Relaxed surfaces of PaNb3O6 (R-3)

Miller indices refer to the conventional cell with roughly a = 8.4 Å, c = 14.7 Å. A slab's termination, or an adsorbate's site, needn't be the most stable one. Unless it was free, the lattice is the bulk crystal's, which may come from another functional.

A (10-11) slab (12 Nb, 24 O and 4 Pa atoms), relaxed in r2SCAN:
40
Lattice="6.8986 0 0 -1.7626 6.6697 0 0 0 27.2227" pbc="T T F"
O 3.974 1.9 7.778
O 4.215 6.31 8.052
Nb 5.762 1.686 8.514
Pa -0.675 5.841 8.626
O -0.84 3.708 8.759
O 1.046 1.334 9.034
O 1.338 6.181 9.271
Nb 3.306 1.606 9.593
Nb 3.266 6.101 10.002
O 3.244 3.723 10.132
O 5.331 5.632 10.604
Nb 5.27 3.297 10.708
Nb 0.092 1.148 11.018
O 0.26 3.225 11.461
O 2.37 1.425 11.592
O 2.487 5.714 11.953
Nb 4.442 1.058 12.155
Pa 2.237 3.6 12.172
O 4.394 3.125 12.689
O 6.406 0.788 12.939
O 2.104 3.284 14.284
O 4.116 0.947 14.534
Pa 6.272 0.472 15.05
Nb 4.068 3.014 15.068
O 4.26 5.028 15.27
O 6.14 2.647 15.631
O 1.351 0.847 15.762
Nb 1.519 2.924 16.204
Nb 3.239 0.775 16.515
O 1.415 5.11 16.619
O 5.266 0.348 17.091
Nb 3.481 4.64 17.221
Nb 5.203 2.466 17.63
O 5.409 4.561 17.952
O 0.565 2.738 18.189
O 2.451 0.364 18.464
Pa 0.524 4.9 18.597
Nb 2.748 2.386 18.709
O 2.532 4.432 19.171
O 4.535 2.172 19.445

A (21-31) slab (24 Nb, 48 O and 8 Pa atoms), relaxed in r2SCAN:
80
Lattice="6.8986 0 0 -1.6109 16.082 0 0 0 29.2502" pbc="T T F"
O 2.617 3.7 7.854
O -0.126 2.615 8.672
O 0.58 5.645 8.689
Nb 1.923 2.491 9.179
Nb 2.39 5.124 9.172
O 3.788 1.826 9.739
Pa 5.794 1.115 9.844
O 4.57 4.919 9.872
Nb -0.069 4.332 9.968
O 0.995 0.887 10.494
O -0.802 13.75 10.552
O 2.629 6.729 10.652
Nb 3.628 3.427 11.142
O 5.891 2.752 11.283
Pa 4.646 6.6 11.301
O 3.409 12.641 11.338
O 3.999 15.672 11.319
O -0.263 5.822 11.481
Nb 1.088 2.552 11.893
Nb 1.666 5.273 11.928
Nb 5.431 12.518 11.901
Nb -0.922 15.139 11.924
O 0.395 11.873 12.462
O 3.049 2.105 12.562
O 3.725 5.066 12.581
Pa 2.429 11.198 12.57
O 1.142 14.908 12.606
Nb 3.434 14.297 12.743
O 4.426 7.704 13.105
O 4.534 10.902 13.2
O 0.756 0.728 13.362
O 0.893 3.91 13.379
O 1.645 6.576 13.906
O 2.263 9.566 13.926
Nb 0.212 13.458 13.895
O 2.458 12.816 14.045
Pa 2.893 0.573 14.052
O 3.261 15.863 14.18
Nb 3.657 6.358 14.6
Nb 4.221 9.084 14.627
Nb 4.592 12.578 14.623
Nb 5.156 15.305 14.65
O 5.552 5.8 15.07
Pa 0.632 5.007 15.198
O -0.544 8.847 15.205
O -0.349 12.097 15.324
O 0.27 15.087 15.344
Nb 1.702 8.205 15.355
O 2.632 1.67 15.871
O 2.769 4.853 15.888
O 4.279 10.761 16.05
O 4.387 13.959 16.145
Nb 5.379 7.365 16.508
O 0.772 6.755 16.644
O 6.699 0.515 16.67
O 0.477 3.475 16.688
Pa -0.515 10.465 16.68
O 1.52 9.79 16.788
Nb 1.859 0.308 17.322
Nb 2.837 6.523 17.326
Nb 3.382 9.145 17.349
Nb 2.437 3.028 17.358
O 2.177 15.841 17.769
O 4.814 5.99 17.931
O 5.404 9.021 17.912
Pa 4.167 15.063 17.949
O 4.533 2.828 17.968
Nb -0.103 2.153 18.108
O -0.714 14.933 18.598
O 2.716 7.912 18.698
O 2.53 4.693 18.756
Nb 3.594 1.248 19.282
O 5.854 0.662 19.378
Pa 4.629 4.466 19.406
O -0.262 3.754 19.511
Nb 1.135 0.456 20.078
Nb 1.602 3.09 20.072
O 3.651 2.965 20.578
O 1.335 16.018 20.561
O 0.908 1.88 21.396

A (3-1-21) slab (24 Nb, 48 O and 8 Pa atoms), relaxed in r2SCAN:
80
Lattice="6.8986 0 0 1.6109 16.082 0 0 0 28.8438" pbc="T T F"
O 7.317 13.262 7.862
O 2.468 15.359 8.116
Nb 2.229 13.469 8.539
O 2.478 11.348 9.018
O 4.41 13.293 9.252
O 6.625 15.889 9.359
Pa 4.488 11.127 9.635
Nb 6.671 13.755 9.627
Nb 1.767 15.747 9.866
O 6.467 11.709 10.195
O 2.205 7.204 10.507
O 4.299 9.262 10.667
O 3.625 16.033 10.691
Nb 1.505 11.954 10.848
Pa 4.033 0.514 11.121
Nb 3.469 13.945 11.1
Nb 3.991 7.316 11.265
O 3.565 11.801 11.52
O 5.726 14.459 11.557
O 4.19 5.255 11.689
O 6.129 0.38 11.812
O 6.168 7.209 11.896
O 1.48 9.828 11.906
Nb 7.828 14.328 12.183
Nb 1.537 7.681 12.284
Pa 6.227 5.052 12.359
Nb 3.503 9.679 12.609
O 1.336 5.636 12.84
O 7.627 12.405 12.785
O 2.885 14.385 12.986
O 3.863 1.162 13.143
O 6.029 3.176 13.331
O 5.386 9.923 13.334
Nb 3.254 5.87 13.541
Nb 5.222 7.848 13.779
Pa 7.369 10.544 13.809
Nb 5.829 1.24 13.996
O 7.498 8.329 14.189
O 5.329 5.685 14.252
O 7.492 15.214 14.363
O 2.629 10.34 14.481
O 3.181 3.787 14.591
O 1.011 1.144 14.655
Nb 2.68 8.232 14.848
Pa 2.752 15.011 15.034
Nb 3.287 1.624 15.065
Nb 5.256 3.603 15.302
O 2.48 6.296 15.513
O 4.734 15.632 15.51
O 4.646 8.31 15.701
O 7.235 11.169 15.858
O 7.174 3.836 16.004
O 2.493 13.15 16.058
Nb 6.617 15.875 16.235
Pa 2.282 4.421 16.485
Nb 6.973 1.792 16.56
Nb 2.293 11.226 16.66
O 2.342 2.263 16.948
O 1.742 15.726 16.938
O 2.38 9.092 17.032
O 4.319 4.218 17.154
O 4.394 11.096 17.287
O 6.555 13.753 17.324
Nb 4.519 2.156 17.579
Pa 4.476 8.959 17.723
Nb 6.652 11.609 17.744
Nb 1.716 13.601 17.995
O 4.211 0.211 18.177
O 6.495 9.521 18.153
O 6.305 2.269 18.337
O 3.653 13.846 18.649
Nb 1.455 9.807 18.978
Nb 3.449 11.799 19.217
Pa 5.632 14.427 19.209
O 3.496 9.665 19.485
O 5.71 12.261 19.591
O 7.643 14.207 19.826
Nb 7.891 12.086 20.304
O 7.653 10.196 20.728
O 2.803 12.293 20.982
